Relaxed point defects in Sr4Tl2O7 (Cmcm)

Each is one defect in a periodic cell, named by the atoms that it adds and removes. Nearby atoms may have rearranged, and its site needn't be the most stable one. Unless it was free, the lattice is the bulk crystal's, which may come from another functional.

One O vacancy (O69Sr40Tl20, charge +2), relaxed in r2SCAN:
129
Lattice="-8.579 -5.845 0 8.579 -5.845 0 0 0 20.9184" pbc="T T T"
Sr -5.141 -5.857 0.002
Sr 5.143 -5.857 0.002
O -1.716 -10.104 0.749
O 1.717 -10.103 0.748
O -3.425 -4.231 0.714
O 3.426 -4.233 0.718
O 0.001 -4.29 0.845
Sr -3.42 -8.594 1.644
Sr 0.001 -8.598 1.629
Sr 3.422 -8.595 1.644
Sr -1.758 -2.702 1.632
Sr 1.76 -2.702 1.633
O 0.001 -0.996 2.428
O -5.117 -6.849 2.471
O -1.66 -6.815 2.466
O 1.662 -6.814 2.467
O 5.119 -6.849 2.47
Tl 0.001 -5.326 2.91
Tl -6.867 -5.553 3.303
Tl 6.869 -5.553 3.302
Tl -3.416 -5.541 3.362
Tl 3.419 -5.539 3.359
O 0.002 -9.85 3.743
O -5.136 -4.049 3.74
O -1.688 -4.039 3.717
O 1.691 -4.039 3.717
O 5.14 -4.048 3.74
Sr -1.794 -8.689 5.229
Sr 1.796 -8.689 5.229
O -3.31 -6.758 5.229
O 3.315 -6.758 5.226
O -6.864 -6.687 5.228
O 6.869 -6.685 5.228
Sr -3.42 -2.582 5.227
Sr 0 -2.648 5.228
Sr 3.423 -2.583 5.228
O 0.001 -9.852 6.712
O -5.136 -4.05 6.715
O -1.688 -4.039 6.739
O 1.691 -4.04 6.74
O 5.138 -4.049 6.715
Tl -3.416 -5.541 7.095
Tl 3.418 -5.541 7.093
Tl -6.867 -5.554 7.155
Tl 6.869 -5.553 7.156
Tl 0.001 -5.326 7.548
O -5.116 -6.849 7.985
O -1.66 -6.816 7.989
O 1.661 -6.816 7.988
O 5.118 -6.849 7.984
O 0.001 -0.998 8.028
Sr -3.421 -8.595 8.811
Sr 0.001 -8.599 8.825
Sr 3.421 -8.595 8.811
Sr -1.759 -2.702 8.823
Sr 1.76 -2.702 8.823
O 0.001 -4.29 9.613
O -1.716 -10.105 9.705
O 1.717 -10.105 9.706
O -3.425 -4.232 9.739
O 3.426 -4.231 9.743
Sr -5.141 -5.858 10.454
Sr -1.743 -5.871 10.511
Sr 1.745 -5.871 10.511
Sr 5.142 -5.857 10.454
Sr 0.001 -0.012 10.478
O -3.427 -7.525 11.089
O 0.002 -7.509 11.105
O 3.431 -7.526 11.088
O -1.71 -1.681 11.096
O 1.713 -1.681 11.097
Sr -1.715 -8.956 12.083
Sr 1.718 -8.956 12.083
Sr -3.437 -3.095 12.09
Sr 0.002 -3.098 12.088
Sr 3.441 -3.094 12.091
O 0.002 -10.696 12.878
O -5.144 -4.859 12.866
O 5.148 -4.859 12.866
O -1.71 -4.848 12.87
O 1.713 -4.848 12.87
Tl -6.861 -6.122 13.818
Tl -3.434 -6.116 13.824
Tl 0.001 -6.124 13.825
Tl 3.436 -6.116 13.824
Tl 6.863 -6.122 13.819
O -5.146 -7.624 14.174
O -1.72 -7.627 14.163
O 1.721 -7.627 14.163
O 5.147 -7.625 14.173
O 0 -1.788 14.161
Sr -3.429 -9.006 15.687
Sr 0.001 -9.014 15.686
Sr 3.432 -9.006 15.686
O -6.863 -4.932 15.687
O -3.432 -4.926 15.687
O 0 -4.933 15.686
O 3.432 -4.926 15.687
O 6.862 -4.932 15.687
Sr -1.713 -3.165 15.687
Sr 1.716 -3.165 15.687
O -5.146 -7.624 17.201
O -1.72 -7.627 17.211
O 1.721 -7.626 17.211
O 5.147 -7.624 17.2
O 0.001 -1.788 17.213
Tl 0.001 -6.124 17.548
Tl 3.436 -6.116 17.55
Tl -6.861 -6.122 17.555
Tl -3.434 -6.116 17.55
Tl 6.863 -6.122 17.556
O 0.002 -10.696 18.496
O -5.144 -4.859 18.508
O 5.148 -4.859 18.508
O -1.709 -4.848 18.504
O 1.713 -4.847 18.504
Sr -1.715 -8.956 19.291
Sr 1.718 -8.956 19.291
Sr -3.437 -3.094 19.283
Sr 0.002 -3.098 19.286
Sr 3.441 -3.094 19.284
O -3.427 -7.524 20.285
O 0.002 -7.508 20.268
O 3.431 -7.524 20.284
O -1.71 -1.681 20.277
O 1.713 -1.682 20.278
Sr -1.742 -5.871 20.863
Sr 1.745 -5.871 20.863
Sr 0.001 -0.011 20.897

One O vacancy (O69Sr40Tl20, charge +1, atomic moments summing to 0.7 μB), loosely relaxed in r2SCAN:
129
Lattice="-8.579 -5.845 0 8.579 -5.845 0 0 0 20.9184" pbc="T T T"
O -1.715 -10.08 0.711
O 1.717 -10.08 0.71
O -3.426 -4.203 0.653
O 3.427 -4.205 0.655
O 0.001 -4.294 0.856
Sr -3.429 -8.598 1.632
Sr 0.001 -8.587 1.625
Sr 3.431 -8.598 1.632
Sr -1.754 -2.71 1.624
Sr 1.755 -2.71 1.625
O -5.13 -6.844 2.444
O -1.702 -6.832 2.431
O 1.704 -6.831 2.43
O 5.133 -6.844 2.444
O 0.001 -0.993 2.411
Tl 0.001 -5.357 2.989
Tl -6.868 -5.561 3.313
Tl 6.871 -5.56 3.313
Tl -3.422 -5.552 3.369
Tl 3.425 -5.552 3.367
O 0.002 -9.847 3.736
O -5.153 -4.048 3.733
O -1.74 -4.012 3.713
O 1.742 -4.013 3.714
O 5.155 -4.047 3.734
Sr -1.783 -8.666 5.228
Sr 1.785 -8.667 5.227
O -3.334 -6.77 5.228
O 3.337 -6.77 5.227
O -6.87 -6.705 5.228
O 6.875 -6.704 5.228
Sr 0.001 -2.675 5.228
Sr -3.42 -2.607 5.227
Sr 3.422 -2.609 5.228
O 0.002 -9.847 6.719
O -5.152 -4.047 6.721
O -1.74 -4.012 6.742
O 1.743 -4.013 6.742
O 5.155 -4.047 6.722
Tl -6.868 -5.56 7.143
Tl -3.423 -5.552 7.088
Tl 3.425 -5.552 7.086
Tl 6.871 -5.56 7.143
Tl 0.001 -5.358 7.466
O -5.13 -6.843 8.013
O -1.702 -6.832 8.024
O 1.705 -6.831 8.024
O 5.132 -6.843 8.012
O 0.001 -0.993 8.044
Sr -3.43 -8.598 8.824
Sr 0.001 -8.587 8.83
Sr 3.431 -8.598 8.823
Sr -1.754 -2.71 8.831
Sr 1.756 -2.71 8.831
O 0.001 -4.293 9.599
O -1.715 -10.081 9.743
O 1.717 -10.08 9.744
O -3.426 -4.203 9.802
O 3.427 -4.202 9.805
Sr -1.74 -5.865 10.495
Sr 1.743 -5.865 10.495
Sr -8.578 -5.844 10.477
Sr -5.141 -5.849 10.459
Sr 5.143 -5.849 10.458
O -3.429 -7.506 11.121
O 0.002 -7.494 11.131
O 3.433 -7.507 11.12
O -1.707 -1.664 11.125
O 1.709 -1.663 11.125
Sr -1.715 -8.954 12.085
Sr 1.719 -8.954 12.085
Sr -3.437 -3.094 12.102
Sr 0.001 -3.107 12.079
Sr 3.44 -3.094 12.102
O 0.002 -10.694 12.888
O -5.147 -4.856 12.881
O 5.15 -4.856 12.881
O -1.708 -4.85 12.878
O 1.711 -4.85 12.878
Tl -6.863 -6.132 13.812
Tl -3.433 -6.125 13.818
Tl 0.001 -6.134 13.819
Tl 3.434 -6.125 13.818
Tl 6.864 -6.132 13.813
O -5.146 -7.628 14.186
O -1.719 -7.636 14.171
O 1.72 -7.636 14.171
O 5.146 -7.628 14.185
O 0 -1.802 14.162
Sr -3.428 -9.019 15.688
Sr 0.001 -9.026 15.687
Sr 3.431 -9.019 15.687
O -6.866 -4.944 15.687
O -3.43 -4.934 15.687
O 0 -4.944 15.687
O 3.43 -4.934 15.687
O 6.865 -4.944 15.687
Sr -1.711 -3.175 15.687
Sr 1.714 -3.175 15.687
O -5.146 -7.628 17.19
O -1.719 -7.636 17.203
O 1.72 -7.636 17.203
O 5.147 -7.628 17.189
O 0.001 -1.802 17.212
Tl -6.862 -6.131 17.561
Tl -3.433 -6.125 17.556
Tl 0.001 -6.134 17.555
Tl 3.434 -6.124 17.556
Tl 6.864 -6.132 17.562
O 0.002 -10.694 18.486
O -5.147 -4.857 18.493
O -1.708 -4.85 18.496
O 5.15 -4.857 18.493
O 1.711 -4.85 18.496
Sr -1.715 -8.954 19.289
Sr 1.719 -8.954 19.289
Sr -3.437 -3.094 19.272
Sr 0.001 -3.108 19.295
Sr 3.44 -3.094 19.273
O 0.002 -7.494 20.242
O -1.707 -1.663 20.249
O -3.429 -7.506 20.253
O 3.433 -7.506 20.253
O 1.709 -1.664 20.25
Sr -1.741 -5.865 20.878
Sr 1.743 -5.865 20.878
Sr -8.578 -5.844 20.897
Sr -5.141 -5.849 20.916
Sr 5.143 -5.849 20.916

One Sr vacancy (O70Sr39Tl20, charge -2), loosely relaxed in r2SCAN:
129
Lattice="-8.579 -5.845 0 8.579 -5.845 0 0 0 20.9184" pbc="T T T"
Sr 0 -11.661 0.062
Sr -1.684 -5.888 0.069
Sr 1.685 -5.887 0.068
O -3.431 -4.2 0.64
O -0.001 -4.177 0.613
O 3.43 -4.2 0.639
O -1.808 -10.27 0.797
O 1.807 -10.27 0.797
Sr -1.748 -2.763 1.614
Sr 1.747 -2.763 1.613
Sr -3.283 -8.613 1.655
Sr 3.282 -8.613 1.656
O -5.133 -6.881 2.426
O 5.132 -6.881 2.427
O -0.001 -1.095 2.359
O -1.783 -6.748 2.496
O 1.783 -6.747 2.495
Tl -6.895 -5.486 3.125
Tl 6.896 -5.486 3.126
Tl 0.001 -5.613 3.348
Tl -3.448 -5.541 3.368
Tl 3.449 -5.541 3.369
O 0.001 -9.966 3.734
O -5.079 -4.043 3.735
O -1.68 -4.012 3.708
O 1.682 -4.012 3.709
O 5.081 -4.043 3.734
Sr -1.694 -8.537 5.1
Sr 1.695 -8.537 5.102
O -6.851 -6.695 5.119
O 6.855 -6.694 5.119
Sr 0 -2.621 5.113
Sr -3.419 -2.629 5.166
Sr 3.419 -2.629 5.166
O -3.411 -6.755 5.257
O 0.002 -6.763 5.265
O 3.413 -6.755 5.258
O 0.003 -9.875 6.742
O -5.154 -4.037 6.742
O -1.719 -4.036 6.721
O 1.721 -4.036 6.721
O 5.158 -4.038 6.741
Tl -6.862 -5.565 6.983
Tl 6.865 -5.564 6.983
Tl -3.428 -5.543 7.094
Tl 0.001 -5.537 7.098
Tl 3.43 -5.543 7.095
O -5.154 -6.815 8.034
O 5.155 -6.816 8.035
O 0 -0.97 7.994
O -1.716 -6.784 8.093
O 1.717 -6.784 8.093
Sr -3.418 -8.566 8.817
Sr 0.001 -8.565 8.822
Sr 3.419 -8.566 8.818
Sr -1.716 -2.722 8.803
Sr 1.717 -2.722 8.803
O -1.713 -9.986 9.845
O 1.715 -9.985 9.846
O -3.44 -4.164 9.794
O 0 -4.173 9.778
O 3.44 -4.166 9.791
Sr 0.001 -11.661 10.435
Sr -5.159 -5.813 10.449
Sr 5.162 -5.813 10.449
Sr -1.711 -5.81 10.479
Sr 1.712 -5.809 10.479
O -1.712 -1.628 11.094
O 1.715 -1.628 11.094
O -3.435 -7.434 11.182
O 0.001 -7.449 11.151
O 3.438 -7.43 11.19
Sr -1.706 -8.923 12.108
Sr 1.708 -8.924 12.109
Sr -3.423 -3.076 12.091
Sr 0.001 -3.065 12.078
Sr 3.426 -3.076 12.09
O 0.001 -10.695 12.914
O -5.154 -4.83 12.9
O -1.699 -4.821 12.916
O 1.7 -4.82 12.915
O 5.157 -4.829 12.899
Tl -3.435 -6.134 13.795
Tl 3.436 -6.136 13.79
Tl -6.866 -6.116 13.88
Tl 0 -6.116 13.887
Tl 6.867 -6.115 13.88
O -5.163 -7.632 14.18
O -1.716 -7.628 14.203
O 1.714 -7.628 14.204
O 5.165 -7.632 14.181
O 0 -1.805 14.182
Sr -3.422 -9.047 15.713
Sr 3.423 -9.046 15.714
O -3.435 -4.958 15.671
O 3.433 -4.96 15.669
Sr -1.713 -3.204 15.722
Sr 1.714 -3.206 15.722
Sr 0.001 -9.053 15.783
O -6.868 -4.986 15.764
O -0.002 -5.012 15.81
O 6.866 -4.986 15.765
O -5.118 -7.671 17.192
O -1.78 -7.733 17.214
O 1.779 -7.732 17.215
O 5.117 -7.671 17.192
O -0.001 -1.826 17.177
Tl -3.415 -6.157 17.548
Tl 3.415 -6.156 17.547
Tl -6.862 -6.203 17.694
Tl 0 -6.23 17.726
Tl 6.861 -6.204 17.695
O 0 -10.694 18.531
O -5.144 -4.879 18.501
O 5.144 -4.879 18.501
O -1.776 -4.846 18.486
O 1.777 -4.844 18.483
Sr -3.468 -3.138 19.291
Sr 0.001 -3.145 19.258
Sr 3.469 -3.138 19.291
Sr -1.696 -8.996 19.356
Sr 1.696 -8.997 19.356
O 0.001 -7.243 19.744
O -1.722 -1.582 20.059
O 1.723 -1.583 20.06
O -3.364 -7.553 20.296
O 3.364 -7.554 20.297
Sr -5.073 -5.909 20.913
Sr 5.072 -5.909 20.914

One Sr vacancy (O70Sr39Tl20, charge -1, atomic moments summing to 0.8 μB), loosely relaxed in r2SCAN:
129
Lattice="-8.579 -5.845 0 8.579 -5.845 0 0 0 20.9184" pbc="T T T"
Sr 0 -11.688 0.061
Sr -1.683 -5.905 0.086
Sr 1.684 -5.905 0.086
O 0 -4.196 0.62
O -3.433 -4.232 0.671
O 3.434 -4.231 0.67
O 1.795 -10.35 0.949
O -1.796 -10.352 0.954
Sr -1.743 -2.765 1.594
Sr 1.744 -2.766 1.594
Sr -3.287 -8.622 1.678
Sr 3.286 -8.622 1.678
O -5.086 -6.929 2.423
O 5.085 -6.93 2.424
O 0.001 -1.055 2.415
O -1.765 -6.77 2.527
O 1.764 -6.77 2.528
Tl -6.807 -5.548 3.125
Tl 6.808 -5.547 3.123
Tl 0.001 -5.594 3.357
Tl -3.428 -5.524 3.352
Tl 3.429 -5.524 3.353
O -1.682 -3.997 3.699
O 1.684 -3.997 3.7
O -5.106 -4.065 3.756
O 5.107 -4.064 3.757
O 0.002 -9.897 3.876
Sr -1.744 -8.414 5.149
Sr 1.744 -8.413 5.15
O -6.859 -6.678 5.097
O 6.863 -6.677 5.096
Sr 0 -2.616 5.109
Sr -3.41 -2.626 5.165
Sr 3.411 -2.627 5.166
O -3.463 -6.699 5.261
O 0.001 -6.695 5.293
O 3.467 -6.698 5.262
O 0.002 -9.844 6.54
O -5.173 -4.004 6.75
O -1.73 -4.004 6.714
O 1.732 -4.005 6.715
O 5.176 -4.005 6.749
Tl -6.84 -5.543 6.968
Tl 6.842 -5.543 6.968
Tl -3.43 -5.511 7.114
Tl 3.432 -5.511 7.115
Tl 0.001 -5.487 7.15
O -5.154 -6.805 8.022
O 5.154 -6.806 8.023
O 0 -0.905 7.96
O -1.724 -6.793 8.061
O 1.724 -6.794 8.061
Sr -3.427 -8.552 8.828
Sr 0 -8.59 8.763
Sr 3.427 -8.552 8.828
Sr -1.718 -2.703 8.801
Sr 1.718 -2.702 8.8
O 0 -4.196 9.714
O -1.713 -10.004 9.79
O 1.714 -10.003 9.792
O -3.434 -4.171 9.775
O 3.434 -4.172 9.773
Sr 0.001 -11.662 10.441
Sr -5.161 -5.814 10.446
Sr 5.163 -5.814 10.447
Sr -1.706 -5.822 10.463
Sr 1.706 -5.822 10.462
O 0.001 -7.494 11.044
O -1.71 -1.637 11.082
O 1.712 -1.637 11.082
O -3.437 -7.422 11.221
O 3.44 -7.42 11.226
Sr -1.694 -8.924 12.086
Sr 1.696 -8.923 12.087
Sr -3.416 -3.084 12.093
Sr 0.001 -3.069 12.074
Sr 3.419 -3.084 12.092
O 0.001 -10.696 12.912
O -5.164 -4.827 12.885
O -1.687 -4.832 12.897
O 1.689 -4.832 12.896
O 5.166 -4.826 12.885
Tl -3.434 -6.151 13.75
Tl 3.434 -6.152 13.747
Tl -6.866 -6.114 13.883
Tl 0 -6.102 13.917
Tl 6.866 -6.114 13.883
O -5.17 -7.634 14.179
O -1.701 -7.633 14.186
O 1.698 -7.633 14.187
O 5.17 -7.634 14.18
O 0 -1.813 14.181
O -3.435 -4.967 15.643
O 3.433 -4.969 15.642
Sr -3.422 -9.05 15.689
Sr 3.423 -9.049 15.69
Sr -1.718 -3.203 15.724
Sr 1.719 -3.204 15.724
Sr 0.001 -9.045 15.755
O -6.871 -4.983 15.768
O -0.001 -5.002 15.828
O 6.869 -4.983 15.768
O -5.115 -7.674 17.203
O -1.785 -7.743 17.21
O 1.784 -7.743 17.211
O 5.115 -7.674 17.204
O 0 -1.814 17.192
Tl -3.415 -6.152 17.516
Tl 3.416 -6.152 17.516
Tl -6.861 -6.198 17.688
Tl 0 -6.235 17.731
Tl 6.861 -6.198 17.688
O -5.154 -4.885 18.517
O -1.79 -4.858 18.494
O 1.791 -4.856 18.492
O 5.156 -4.885 18.518
O 0.001 -10.699 18.574
Sr -1.703 -8.991 19.328
Sr 1.705 -8.992 19.33
Sr 0.001 -3.16 19.258
Sr -3.466 -3.146 19.299
Sr 3.468 -3.146 19.299
O 0.001 -7.263 19.751
O -1.719 -1.608 20.097
O 1.721 -1.608 20.097
O -3.355 -7.586 20.332
O 3.356 -7.586 20.332
Sr -5.067 -5.93 20.904
Sr 5.067 -5.931 20.905

One Tl vacancy (O70Sr40Tl19, charge -3), relaxed in r2SCAN:
129
Lattice="-8.579 -5.845 0 8.579 -5.845 0 0 0 20.9184" pbc="T T T"
Sr -1.711 -5.663 0.044
Sr 1.712 -5.663 0.043
Sr 0.001 -11.447 0.059
O -3.424 -3.961 0.478
O 3.423 -3.961 0.478
O 0 -3.934 0.493
O -1.724 -9.795 0.626
O 1.724 -9.795 0.626
Sr -1.722 -2.617 1.585
Sr 1.722 -2.616 1.584
Sr -3.518 -8.604 1.804
Sr 3.518 -8.603 1.804
Sr 0 -8.306 1.789
O -1.963 -6.832 2.198
O 1.963 -6.831 2.198
O -5.184 -6.673 2.289
O 5.184 -6.673 2.289
O -0.001 -0.912 2.36
Tl -6.851 -5.583 3.443
Tl -3.296 -5.56 3.396
Tl 3.296 -5.559 3.397
Tl 6.852 -5.584 3.444
O -2.104 -3.763 3.638
O 2.105 -3.762 3.638
O 0 -9.873 3.721
O -5.233 -4.084 3.818
O 5.234 -4.084 3.818
Sr 0 -3.125 4.949
O -6.946 -6.912 5.221
O 6.948 -6.913 5.221
O -3.441 -6.807 5.232
O 3.444 -6.807 5.233
Sr -1.709 -8.579 5.34
Sr 1.709 -8.579 5.341
Sr -3.447 -2.738 5.362
Sr 3.447 -2.737 5.363
O 0.001 -6.97 5.512
O -1.732 -4.196 6.719
O 1.734 -4.197 6.719
O 0.001 -10.071 6.79
O -5.184 -4.217 6.825
O 5.186 -4.217 6.825
Tl -6.888 -5.742 7.084
Tl 6.889 -5.742 7.084
Tl -3.429 -5.688 7.151
Tl 0.001 -5.704 7.199
Tl 3.431 -5.688 7.152
O -5.161 -7.02 8.023
O 5.161 -7.02 8.024
O -1.792 -6.985 8.14
O 1.792 -6.985 8.14
O 0 -1.097 8.13
Sr -1.707 -2.893 8.811
Sr 1.707 -2.893 8.811
Sr -3.431 -8.734 8.89
Sr 0 -8.722 8.859
Sr 3.43 -8.734 8.89
O -0.001 -4.414 9.684
O -3.428 -4.352 9.799
O 3.427 -4.353 9.798
O -1.711 -10.155 9.872
O 1.711 -10.155 9.873
Sr -5.164 -5.982 10.469
Sr -1.726 -5.981 10.51
Sr 1.726 -5.981 10.51
Sr 5.164 -5.982 10.47
Sr 0 -0.122 10.501
O -1.71 -1.813 11.079
O 1.711 -1.814 11.078
O -3.445 -7.616 11.16
O 0 -7.617 11.152
O 3.446 -7.616 11.16
Sr -1.716 -9.05 12.144
Sr 1.717 -9.05 12.144
Sr -3.424 -3.21 12.118
Sr 0.001 -3.202 12.103
Sr 3.426 -3.209 12.117
O 0.001 -10.804 12.899
O -5.144 -4.966 12.869
O 5.145 -4.966 12.87
O -1.709 -4.939 12.879
O 1.711 -4.939 12.879
Tl -6.864 -6.175 13.918
Tl -3.441 -6.182 13.887
Tl 0 -6.175 13.884
Tl 3.44 -6.182 13.887
Tl 6.864 -6.175 13.918
O -5.167 -7.706 14.173
O -1.728 -7.686 14.196
O 1.726 -7.686 14.196
O 5.166 -7.706 14.173
O -0.001 -1.867 14.157
O -3.442 -4.952 15.706
O 3.44 -4.951 15.706
O -6.873 -4.924 15.705
O -0.001 -4.942 15.685
O 6.871 -4.924 15.705
Sr -3.428 -9.017 15.818
Sr 0 -8.998 15.809
Sr 3.429 -9.017 15.818
Sr -1.714 -3.187 15.781
Sr 1.715 -3.186 15.781
O -5.172 -7.535 17.119
O 5.172 -7.534 17.119
O -0.001 -1.672 17.125
O -1.691 -7.562 17.167
O 1.69 -7.563 17.167
Tl -6.866 -6.052 17.681
Tl -3.429 -6.073 17.681
Tl 0 -6.06 17.666
Tl 3.429 -6.073 17.681
Tl 6.867 -6.052 17.681
O -5.168 -4.612 18.4
O -1.703 -4.624 18.367
O 1.705 -4.625 18.367
O 5.169 -4.612 18.4
O 0.001 -10.483 18.452
Sr -3.423 -2.943 19.201
Sr 0.001 -2.931 19.212
Sr 3.425 -2.943 19.201
Sr -1.71 -8.776 19.298
Sr 1.712 -8.776 19.298
O -3.441 -7.097 19.828
O 3.443 -7.098 19.829
O 0.001 -7.173 20.033
O -1.712 -1.306 19.984
O 1.713 -1.306 19.983
Sr -5.134 -5.651 20.901
Sr 5.135 -5.65 20.901

One Tl vacancy (O70Sr40Tl19, charge -2, atomic moments summing to 0.8 μB), relaxed in r2SCAN:
129
Lattice="-8.579 -5.845 0 8.579 -5.845 0 0 0 20.9184" pbc="T T T"
Sr 0 -11.472 0.045
Sr -1.709 -5.679 0.067
Sr 1.71 -5.679 0.067
O -3.422 -3.98 0.498
O 3.422 -3.98 0.498
O 0 -3.943 0.496
O -1.722 -9.817 0.629
O 1.722 -9.817 0.63
Sr -1.722 -2.621 1.579
Sr 1.722 -2.621 1.579
Sr -3.508 -8.598 1.795
Sr 3.509 -8.597 1.795
Sr 0 -8.342 1.763
O -1.928 -6.848 2.254
O 1.928 -6.848 2.254
O -5.165 -6.669 2.31
O 5.165 -6.669 2.31
O 0 -0.916 2.378
Tl -6.849 -5.577 3.417
Tl 6.85 -5.577 3.418
Tl -3.289 -5.544 3.395
Tl 3.289 -5.544 3.395
O 0.001 -9.858 3.731
O -2.095 -3.746 3.654
O 2.096 -3.746 3.655
O -5.246 -4.061 3.819
O 5.246 -4.061 3.819
Sr 0 -3.062 4.955
O -6.948 -6.875 5.227
O 6.952 -6.876 5.227
O -3.409 -6.792 5.244
O 3.413 -6.792 5.243
Sr -1.737 -8.615 5.307
Sr 1.738 -8.615 5.308
Sr -3.439 -2.692 5.357
Sr 3.44 -2.692 5.357
O 0.002 -6.851 5.539
O -1.709 -4.177 6.727
O 1.712 -4.178 6.727
O 0.002 -10.011 6.759
O -5.193 -4.193 6.796
O 5.197 -4.193 6.796
Tl -6.89 -5.711 7.089
Tl -3.429 -5.659 7.143
Tl 3.43 -5.659 7.143
Tl 6.892 -5.711 7.089
Tl 0 -5.552 7.419
O -5.139 -7.004 8.005
O 5.138 -7.004 8.006
O -1.717 -6.981 8.071
O 1.717 -6.982 8.07
O -0.001 -1.066 8.121
Sr 1.729 -2.851 8.806
Sr -1.73 -2.85 8.807
Sr -3.413 -8.727 8.867
Sr 0 -8.741 8.868
Sr 3.413 -8.727 8.866
O -0.001 -4.444 9.59
O -3.425 -4.372 9.732
O 3.424 -4.373 9.731
O -1.715 -10.176 9.849
O 1.714 -10.176 9.849
Sr -5.16 -5.984 10.472
Sr -1.736 -5.991 10.521
Sr 1.736 -5.991 10.52
Sr 5.16 -5.984 10.472
Sr 0 -0.127 10.521
O -3.44 -7.636 11.116
O 0.001 -7.621 11.132
O 3.441 -7.635 11.116
O -1.71 -1.831 11.061
O 1.711 -1.832 11.06
Sr -1.717 -9.055 12.138
Sr 1.718 -9.055 12.138
Sr -3.43 -3.209 12.111
Sr 0.001 -3.198 12.119
Sr 3.431 -3.209 12.111
O 0.001 -10.807 12.897
O -5.138 -4.971 12.861
O 5.139 -4.97 12.861
O -1.709 -4.943 12.855
O 1.71 -4.944 12.855
Tl -6.863 -6.177 13.927
Tl -3.44 -6.178 13.904
Tl -0.001 -6.174 13.889
Tl 3.439 -6.178 13.904
Tl 6.861 -6.177 13.927
O -5.167 -7.71 14.163
O -1.731 -7.685 14.184
O 1.728 -7.685 14.184
O 5.164 -7.71 14.163
O -0.002 -1.87 14.156
O -3.44 -4.958 15.718
O 3.438 -4.958 15.718
O -6.87 -4.932 15.71
O -0.001 -4.949 15.69
O 6.867 -4.932 15.71
Sr -3.429 -9.025 15.822
Sr 0 -9.009 15.81
Sr 3.429 -9.025 15.822
Sr -1.716 -3.193 15.788
Sr 1.716 -3.193 15.788
O -5.173 -7.549 17.126
O 5.171 -7.548 17.126
O -0.001 -1.683 17.128
O -1.69 -7.575 17.167
O 1.689 -7.575 17.167
Tl -6.864 -6.066 17.687
Tl -3.425 -6.091 17.695
Tl 0 -6.079 17.678
Tl 3.425 -6.091 17.695
Tl 6.864 -6.066 17.687
O -5.166 -4.631 18.413
O -1.701 -4.648 18.388
O 1.702 -4.649 18.389
O 5.168 -4.631 18.413
O 0.001 -10.502 18.458
Sr -3.421 -2.963 19.213
Sr 3.423 -2.963 19.213
Sr 0.001 -2.948 19.216
Sr -1.711 -8.789 19.297
Sr 1.713 -8.789 19.297
O -3.44 -7.122 19.854
O 3.442 -7.122 19.854
O -1.713 -1.332 20.001
O 1.714 -1.332 20.001
O 0.001 -7.199 20.062
Sr -5.135 -5.661 20.901
Sr 5.135 -5.662 20.901
